Relaxed surfaces of MgIn2Se4 (Fd-3m)

Miller indices refer to the conventional cell with roughly a = 11.3 Å. A slab's termination, or an adsorbate's site, needn't be the most stable one. Unless it was free, the lattice is the bulk crystal's, which may come from another functional.

A (100) slab (16 In, 8 Mg and 32 Se atoms), relaxed in r2SCAN+rVV10 with the first 26 atoms held:
56
Lattice="7.9814 0 0 0 15.9629 0 0 0 25.6275" pbc="T T F"
Se 1.884 1.995 11.324
Se 6.098 1.995 11.324
Se 1.884 9.977 11.324
Se 6.098 9.977 11.324
In 0 0 11.403
In 0 3.991 11.403
In 0 7.981 11.403
In 0 11.972 11.403
Se 1.884 5.986 11.482
Se 6.098 5.986 11.482
Se 1.884 13.968 11.482
Se 6.098 13.968 11.482
Mg 3.991 1.995 12.814
Mg 3.991 9.977 12.814
Se 0 4.102 14.146
Se 0 7.87 14.146
Se 0 12.084 14.146
Se 0 15.851 14.146
In 1.995 5.986 14.225
In 5.986 5.986 14.225
In 1.995 13.968 14.225
In 5.986 13.968 14.225
Se 3.991 4.102 14.304
Se 3.991 7.87 14.304
Se 3.991 12.084 14.304
Se 3.991 15.851 14.304
Se 3.965 3.675 8.145
Se 3.362 15.569 8.094
Se 3.787 7.936 8.239
Se 4.097 11.66 8.201
Mg 1.22 14.218 8.284
Se 7.672 0.271 8.547
Se 0.23 3.978 8.602
Se 7.921 8.232 8.554
Se 0.145 11.986 8.613
In 2.022 1.869 8.717
In 6.129 2.462 8.745
In 5.71 9.636 8.745
In 2.025 9.981 8.702
Mg 3.953 5.894 9.826
Mg 4.081 13.762 9.835
Mg 0.159 2.05 15.814
Mg 0.19 9.865 15.783
In 4.316 0.51 16.816
In 3.991 4.056 16.936
In 3.68 7.706 16.919
In 4.053 11.85 16.905
Se 1.893 5.815 16.984
Se 2.043 13.756 17.016
Se 5.753 6.147 17.106
Se 5.624 14.153 17.085
Mg 7.738 12.75 17.236
Se 2.28 1.976 17.449
Se 6.069 2.297 17.392
Se 2.366 9.872 17.477
Se 6.401 10.597 17.516

A (311) slab (32 In, 16 Mg and 64 Se atoms), relaxed in r2SCAN+rVV10 with the first 46 atoms held:
112
Lattice="13.8243 0 0 4.6081 15.2833 0 0 0 27.9532" pbc="T T F"
Se 10.497 7.255 11.4
Se 12.801 14.897 11.4
Se 9.281 3.454 11.543
Se 11.585 11.096 11.543
Mg 5.76 0.347 11.85
Mg 8.064 7.989 11.85
In 10.368 1.042 12.275
In 4.608 4.863 12.275
In 11.52 4.863 12.275
In 12.672 8.684 12.275
In 6.912 12.505 12.275
In 13.824 12.505 12.275
Mg 1.152 1.737 12.7
Mg 3.456 9.378 12.7
Se 13.76 6.272 13.007
Se 16.064 13.913 13.007
Se 12.543 2.47 13.15
Se 14.848 10.112 13.15
Se 5.76 2.548 13.197
Se 6.848 6.155 13.197
Se 8.064 10.19 13.197
Se 9.152 13.797 13.197
In 8.064 3.821 13.977
In 10.368 11.462 13.977
Se 9.281 1.486 14.756
Se 10.368 5.094 14.756
Se 3.585 5.171 14.804
Se 11.585 9.128 14.756
Se 12.672 12.735 14.756
Se 5.889 12.813 14.804
Se 2.368 1.37 14.946
Se 4.672 9.012 14.946
Mg 14.976 5.905 15.253
Mg 17.28 13.547 15.253
In 4.608 2.779 15.678
In 11.52 2.779 15.678
In 5.76 6.6 15.678
In 6.912 10.42 15.678
In 13.824 10.42 15.678
In 8.064 14.241 15.678
Mg 10.368 7.294 16.104
Mg 12.672 14.936 16.104
Se 6.848 4.188 16.41
Se 9.152 11.829 16.41
Se 5.631 0.386 16.553
Se 7.935 8.028 16.553
Se 8.17 1.903 7.577
Se 11.566 12.963 7.592
Se 9.495 5.531 7.743
Se 10.608 9.238 7.745
Se 1.575 1.618 7.803
Se 3.818 9.271 7.773
Se 2.382 5.419 8.088
In 8.562 7.832 8.141
Se 4.741 13.282 8.057
In 12.065 15.109 8.735
In 11.499 6.951 8.946
In 4.315 6.947 9.003
In 5.483 10.973 9.037
Mg 13.301 2.155 9.124
In 3.438 3.052 9.063
Mg 15.562 9.978 9.087
In 6.879 14.652 9.094
Mg 8.138 3.73 9.218
Mg 10.456 11.493 9.218
Se 4.675 0.658 9.512
Se 11.398 0.697 9.749
Se 5.641 4.628 9.668
Se 12.684 4.611 9.728
Se 13.799 8.195 9.725
Se 6.682 8.411 9.685
Se 7.9 12.129 9.669
Se 14.922 12.268 9.755
In 17.095 13.664 10.371
In 14.955 5.849 10.491
Se 2.34 3.576 11.433
Se 3.371 7.187 11.446
Se 5.677 14.811 11.442
Se 4.583 11.279 11.466
Se 12.755 0.472 16.511
Se 13.85 4.004 16.487
Se 15.062 8.096 16.507
Se 16.093 11.707 16.52
In 3.478 9.435 17.462
In 1.337 1.619 17.582
Se 3.51 3.015 18.198
Se 4.633 7.088 18.228
Se 5.749 10.672 18.225
Se 7.035 14.587 18.204
Se 10.532 3.154 18.284
Se 11.75 6.872 18.268
Se 12.791 10.656 18.285
Se 13.758 14.625 18.442
Mg 7.977 3.791 18.735
Mg 10.294 11.554 18.735
Mg 5.131 13.128 18.829
In 11.553 0.631 18.859
In 12.949 4.31 18.917
Mg 2.87 5.305 18.866
In 14.118 8.337 18.95
In 14.995 12.231 18.89
In 6.933 8.333 19.007
In 6.368 0.174 19.218
In 9.871 7.452 19.812
Se 13.692 2.001 19.896
Se 16.051 9.864 19.865
Se 7.824 6.046 20.208
Se 14.615 6.013 20.181
Se 8.938 9.752 20.21
Se 16.857 13.665 20.15
Se 6.866 2.32 20.361
Se 10.263 13.38 20.377

A (100) slab (8 In, 4 Mg and 16 Se atoms), relaxed in r2SCAN+rVV10 with the first 14 atoms held:
28
Lattice="7.9814 0 0 0 7.9814 0 0 0 24.2954" pbc="T T F"
Se 0.112 0 9.992
Se 3.879 0 9.992
In 1.995 1.995 10.071
Se 0.112 3.991 10.15
Se 3.879 3.991 10.15
In 1.995 5.986 10.071
Mg 5.986 0 11.482
Se 1.995 2.107 12.814
Se 1.995 5.875 12.814
In 0 3.991 12.893
In 3.991 3.991 12.893
Se 5.986 2.107 12.971
Se 5.986 5.875 12.971
Mg 1.995 0 14.304
Se 5.986 1.816 6.94
Se 5.986 6.166 6.94
In 4.014 0 7.332
In 7.958 0 7.332
Se 1.995 1.875 7.322
Se 1.995 6.107 7.322
Mg 5.986 3.991 8.337
Mg 1.995 3.991 15.172
In 5.986 1.766 15.534
In 5.986 6.216 15.534
Se 4.306 3.991 15.868
Se 7.666 3.991 15.868
Se 4.06 0 16.034
Se 7.913 0 16.034

A (210) slab (20 In, 10 Mg and 40 Se atoms), relaxed in r2SCAN+rVV10 with the first 22 atoms held:
70
Lattice="11.2875 0 0 -5.6437 12.6198 0 0 0 27.1008" pbc="T T F"
Mg 4.233 6.941 11.622
Se 0.079 11.323 12.147
Se 8.544 5.154 12.218
Se 2.743 4.942 12.288
In 0 5.048 12.253
In 2.822 11.358 12.253
Se 5.565 11.393 12.359
Mg 7.055 3.155 12.884
Se -0.079 7.537 13.409
In 0 1.262 13.515
Se 2.743 1.368 13.48
In -2.822 7.572 13.515
Se 8.544 1.156 13.55
Se 5.723 7.607 13.621
Mg -1.411 11.989 14.146
Se 0.079 3.751 14.671
Se 2.901 10.202 14.742
In 2.822 3.786 14.777
Se -2.901 9.99 14.812
In 5.644 10.096 14.777
Se 5.565 3.821 14.883
Mg 1.411 8.203 15.408
Se 3.243 7.888 6.91
Se -3.12 7.684 6.959
In 5.776 8.145 7.607
Se 8.143 3.993 8.167
Se 5.435 10.616 8.308
Se 3.193 3.738 8.354
Mg 2.281 6.099 8.439
Se 0.224 10.079 8.426
In 2.883 9.966 8.616
In 5.678 4.079 8.987
In -2.686 6.506 9.248
Se 2.973 0.202 9.429
Se 0.019 6.321 9.734
Se 2.583 12.608 9.724
Mg 9.118 2.363 9.826
Se 5.825 6.549 9.78
In -0.12 12.363 9.776
Mg -4.153 10.858 10.285
In 2.842 2.485 10.87
In -0.032 8.836 10.895
Se 5.601 2.383 10.96
Se -2.721 8.73 10.951
Se 2.725 8.885 11.035
Se 0.062 2.57 11.053
Se 2.948 6.266 15.938
Se 5.737 0.216 16.002
In 2.795 12.599 16.002
In 5.718 6.227 16.109
Se -2.848 6.405 16.122
Se 5.566 12.55 16.058
Mg -1.089 4.543 16.914
Se 2.982 2.449 17.199
In -2.718 8.965 17.218
Se 8.476 2.515 17.272
Se 5.857 8.789 17.29
In 5.725 2.63 17.49
Se -0.114 8.87 17.6
Mg 1.418 0.709 18.136
In 2.653 4.895 18.203
In -0.255 11.442 18.208
Se 2.648 11.068 18.258
Mg 5.182 10.949 18.49
Se 5.292 5.063 18.589
Se -2.843 11.189 18.801
Se 0.293 4.986 18.996
In 8.593 0.837 19.319
Se 5.985 1.006 19.75
Se 11.022 0.373 20.085

A (310) slab (24 In, 12 Mg and 48 Se atoms), relaxed in r2SCAN+rVV10 with the first 28 atoms held:
84
Lattice="11.2875 0 0 0 17.8471 0 0 0 24.3055" pbc="T T F"
Se 2.901 0.1 10.739
Se 2.743 9.023 10.739
In 5.644 0 10.789
Se 8.544 8.824 10.839
In 0 8.924 10.789
Se 8.387 17.747 10.839
Se 5.565 2.627 11.582
Se 0.079 11.551 11.582
In 2.822 2.677 11.682
Mg 4.233 7.139 11.682
In 2.822 11.601 11.682
Mg 1.411 16.062 11.682
Se 0.079 2.727 11.781
Se 5.565 11.65 11.781
Se 8.544 5.454 12.524
Se 8.387 14.377 12.524
Se 2.743 5.254 12.624
In 0 5.354 12.574
Se 2.901 14.178 12.624
In 5.644 14.278 12.574
Se 11.209 7.981 13.367
Se 5.723 16.905 13.367
Mg 7.055 3.569 13.466
In 8.466 8.031 13.466
Mg 9.877 12.493 13.466
In 8.466 16.955 13.466
Se 5.723 8.081 13.566
Se 11.209 17.005 13.566
Se 3.229 7.41 6.874
Se 2.415 16.333 6.874
Se 8.182 7.274 7.195
Se 8.75 16.198 7.195
In 5.747 7.696 7.704
In 11.184 16.619 7.704
Se 0.225 1.345 7.903
Se 5.419 10.269 7.903
Se 5.459 0.896 8.121
Se 0.185 9.82 8.121
In 2.803 0.825 8.185
In 2.841 9.749 8.185
Mg 2.157 5.926 8.617
Mg 3.486 14.849 8.617
Se 8.325 3.689 8.692
Se 8.607 12.613 8.692
Se 3.062 3.584 8.999
Se 2.582 12.508 8.999
In 5.768 3.391 9.075
In 11.163 12.314 9.075
In 8.456 6.236 9.587
In 8.475 15.159 9.587
Mg 9.8 1.881 9.801
Mg 7.131 10.804 9.801
Se 5.675 6.149 9.882
Se 11.256 15.073 9.882
Se 11.278 6.303 9.973
Se 5.654 15.226 9.973
In 0.011 1.743 14.442
Se 8.549 1.719 14.421
Se 2.721 1.936 14.39
Se 8.383 10.643 14.421
In 5.632 10.666 14.442
Se 2.923 10.859 14.39
In 2.904 4.655 15.161
In 2.74 13.579 15.161
Mg 4.187 0.083 15.297
Se 0.233 4.408 15.329
Mg 1.456 9.006 15.297
Se 5.411 13.332 15.329
Se 5.482 4.471 15.643
Se 0.162 13.395 15.643
Se 8.354 6.778 15.933
Se 8.578 15.701 15.933
In 5.427 7.1 15.966
In 0.217 16.023 15.966
Mg 10.891 6.729 16.222
Mg 6.041 15.652 16.222
Se 2.768 7.042 16.434
Se 2.876 15.965 16.434
In 8.355 0.348 16.684
In 8.576 9.272 16.684
Se 10.956 0.585 17.083
Se 5.975 9.508 17.083
Se 5.86 0.137 17.342
Se 11.071 9.061 17.342
